Relaxed surfaces of Mo2WTi3B4 (Pm)

Miller indices refer to the conventional cell with roughly a = 6.0 Å, b = 3.2 Å, c = 6.0 Å, beta = 90.1°. A slab's termination, or an adsorbate's site, needn't be the most stable one. Unless it was free, the lattice is the bulk crystal's, which may come from another functional.

A (012) slab (16 B, 8 Mo, 12 Ti and 4 W atoms), relaxed in r2SCAN with the first 20 atoms held:
40
Lattice="6.0023 0 0 0.0693 8.7145 0 0 0 22.2151" pbc="T T F"
B 0.757 3.933 6.223
B 2.416 8.335 6.188
Ti 1.223 6.289 6.377
Mo 0.045 0.036 6.529
Mo 1.877 1.942 6.46
W 3.028 4.341 6.578
Ti 5.019 2.486 6.927
B 5.402 4.805 6.918
B 3.662 0.47 6.952
Ti 4.092 6.861 6.953
B 0.676 1.625 8.307
B 2.419 5.971 8.295
Ti 1.121 3.957 8.469
Mo 2.008 8.303 8.458
W 3.035 2.063 8.77
Mo 0.065 6.417 8.767
Ti 4.956 0.164 9.065
Ti 4.138 4.533 9.077
B 5.391 2.499 9.23
B 3.722 6.87 9.244
B 2.431 3.663 10.474
B 0.753 8.038 10.48
Mo 2.013 5.991 10.645
Ti 1.131 1.649 10.673
Mo 0.066 4.102 10.968
W 3.104 8.458 10.967
Ti 4.155 2.207 11.219
Ti 5.042 6.559 11.2
B 5.401 0.201 11.415
B 3.729 4.576 11.409
B 2.427 1.356 12.732
Mo 2.085 3.673 12.699
B 0.754 5.698 12.81
Ti 1.138 8.032 12.78
W 3.13 6.145 13.125
Mo 0.022 1.803 13.183
Ti 4.942 4.224 13.334
Ti 4.268 8.631 13.356
B 3.721 2.245 13.481
B 5.366 6.555 13.462

A (012) slab (16 B, 8 Mo, 12 Ti and 4 W atoms), relaxed in r2SCAN with the first 20 atoms held:
40
Lattice="6.0023 0 0 0.0693 8.7145 0 0 0 22.2151" pbc="T T F"
B 3.703 2.261 6.22
B 5.364 6.569 6.234
Ti 4.936 4.239 6.377
Ti 4.26 8.649 6.363
Mo 0.015 1.82 6.536
W 3.122 6.159 6.585
B 0.746 5.712 6.904
Ti 1.136 8.051 6.94
B 2.414 1.37 6.986
Mo 2.068 3.69 7.019
B 5.391 0.203 8.31
B 3.722 4.574 8.295
Ti 4.138 2.237 8.463
Ti 5.025 6.583 8.474
Mo 0.065 4.121 8.773
W 3.104 8.482 8.769
Ti 1.121 1.661 9.07
Mo 2.008 6.007 9.082
B 2.419 3.675 9.244
B 0.745 8.043 9.232
B 5.379 2.508 10.495
B 3.714 6.881 10.481
Ti 4.944 0.169 10.679
Ti 4.139 4.547 10.664
W 3.025 2.089 10.971
Mo 0.061 6.449 10.987
Ti 1.096 3.995 11.193
Mo 2.015 8.313 11.204
B 0.661 1.62 11.402
B 2.422 5.972 11.421
B 3.653 0.486 12.768
Ti 5.014 2.507 12.79
B 5.39 4.824 12.801
Ti 4.078 6.881 12.775
W 3.015 4.355 13.136
Mo 0.038 0.05 13.188
Mo 1.858 1.958 13.248
Ti 1.221 6.305 13.339
B 0.75 3.948 13.469
B 2.397 8.35 13.506

A (012) slab with CO added as an adsorbate (16 B, 1 C, 8 Mo, 1 O, 12 Ti and 4 W atoms), relaxed in r2SCAN with the first 20 atoms held:
42
Lattice="6.0023 0 0 0.0693 8.7145 0 0 0 22.2151" pbc="T T F"
B 0.757 3.933 6.223
B 2.416 8.335 6.188
Ti 1.223 6.289 6.377
Mo 0.045 0.036 6.529
Mo 1.877 1.942 6.46
W 3.028 4.341 6.578
Ti 5.019 2.486 6.927
B 5.402 4.805 6.918
B 3.662 0.47 6.952
Ti 4.092 6.861 6.953
B 0.676 1.625 8.307
B 2.419 5.971 8.295
Ti 1.121 3.957 8.469
Mo 2.008 8.303 8.458
W 3.035 2.063 8.77
Mo 0.065 6.417 8.767
Ti 4.956 0.164 9.065
Ti 4.138 4.533 9.077
B 5.391 2.499 9.23
B 3.722 6.87 9.244
B 2.434 3.657 10.467
B 0.751 8.037 10.494
Mo 2.01 5.992 10.637
Ti 1.135 1.645 10.667
Mo 0.071 4.103 10.957
W 3.102 8.453 10.982
Ti 4.16 2.193 11.213
Ti 5.038 6.567 11.196
B 5.401 0.202 11.427
B 3.726 4.555 11.393
B 2.442 1.373 12.681
Mo 2.089 3.639 12.691
B 0.762 5.681 12.751
Ti 1.127 8.051 12.818
Mo 0.043 1.833 13.183
W 3.113 6.172 13.204
Ti 4.942 4.213 13.331
B 5.388 6.537 13.416
Ti 4.272 8.659 13.44
B 3.727 2.265 13.459
C 2.955 7.405 14.718
O 3.114 8.344 15.452

A (012) slab with CO added as an adsorbate (16 B, 1 C, 8 Mo, 1 O, 12 Ti and 4 W atoms), relaxed in r2SCAN with the first 20 atoms held:
42
Lattice="6.0023 0 0 0.0693 8.7145 0 0 0 22.2151" pbc="T T F"
B 0.757 3.933 6.223
B 2.416 8.335 6.188
Ti 1.223 6.289 6.377
Mo 0.045 0.036 6.529
Mo 1.877 1.942 6.46
W 3.028 4.341 6.578
Ti 5.019 2.486 6.927
B 5.402 4.805 6.918
B 3.662 0.47 6.952
Ti 4.092 6.861 6.953
B 0.676 1.625 8.307
B 2.419 5.971 8.295
Ti 1.121 3.957 8.469
Mo 2.008 8.303 8.458
W 3.035 2.063 8.77
Mo 0.065 6.417 8.767
Ti 4.956 0.164 9.065
Ti 4.138 4.533 9.077
B 5.391 2.499 9.23
B 3.722 6.87 9.244
B 2.436 3.656 10.465
B 0.745 8.036 10.494
Ti 1.129 1.645 10.671
Mo 2.013 5.991 10.652
Mo 0.074 4.1 10.958
W 3.096 8.454 10.98
Ti 4.163 2.195 11.209
Ti 5.035 6.559 11.189
B 5.386 0.189 11.425
B 3.733 4.544 11.395
B 2.452 1.384 12.657
Mo 2.103 3.66 12.693
B 0.746 5.671 12.763
Ti 1.09 8.063 12.847
Mo 0.045 1.822 13.195
W 3.135 6.172 13.206
Ti 4.972 4.165 13.334
B 5.357 6.494 13.415
Ti 4.242 8.637 13.373
B 3.724 2.236 13.467
C 2.403 7.39 14.54
O 1.712 8.213 15.098

A (012) slab (16 B, 8 Mo, 12 Ti and 4 W atoms), relaxed in HSE06+D4 with the first 20 atoms held:
40
Lattice="6.0023 0 0 0.0693 8.7145 0 0 0 22.2151" pbc="T T F"
B 0.757 3.933 6.223
B 2.416 8.335 6.188
Ti 1.223 6.289 6.377
Mo 0.045 0.036 6.529
Mo 1.877 1.942 6.46
W 3.028 4.341 6.578
Ti 5.019 2.486 6.927
B 5.402 4.805 6.918
B 3.662 0.47 6.952
Ti 4.092 6.861 6.953
B 0.676 1.625 8.307
B 2.419 5.971 8.295
Ti 1.121 3.957 8.469
Mo 2.008 8.303 8.458
W 3.035 2.063 8.77
Mo 0.065 6.417 8.767
Ti 4.956 0.164 9.065
Ti 4.138 4.533 9.077
B 5.391 2.499 9.23
B 3.722 6.87 9.244
B 2.427 3.661 10.442
B 0.755 8.037 10.442
Ti 1.123 1.648 10.645
Mo 2.016 5.986 10.619
Mo 0.067 4.106 10.936
W 3.1 8.459 10.935
Ti 4.157 2.208 11.184
Ti 5.043 6.565 11.162
B 5.404 0.206 11.38
B 3.734 4.577 11.372
Mo 2.097 3.676 12.641
B 2.426 1.366 12.66
B 0.751 5.703 12.737
Ti 1.129 8.033 12.727
Mo 0.017 1.802 13.127
W 3.131 6.139 13.059
Ti 4.938 4.231 13.277
Ti 4.272 8.652 13.292
B 3.722 2.261 13.413
B 5.359 6.573 13.396
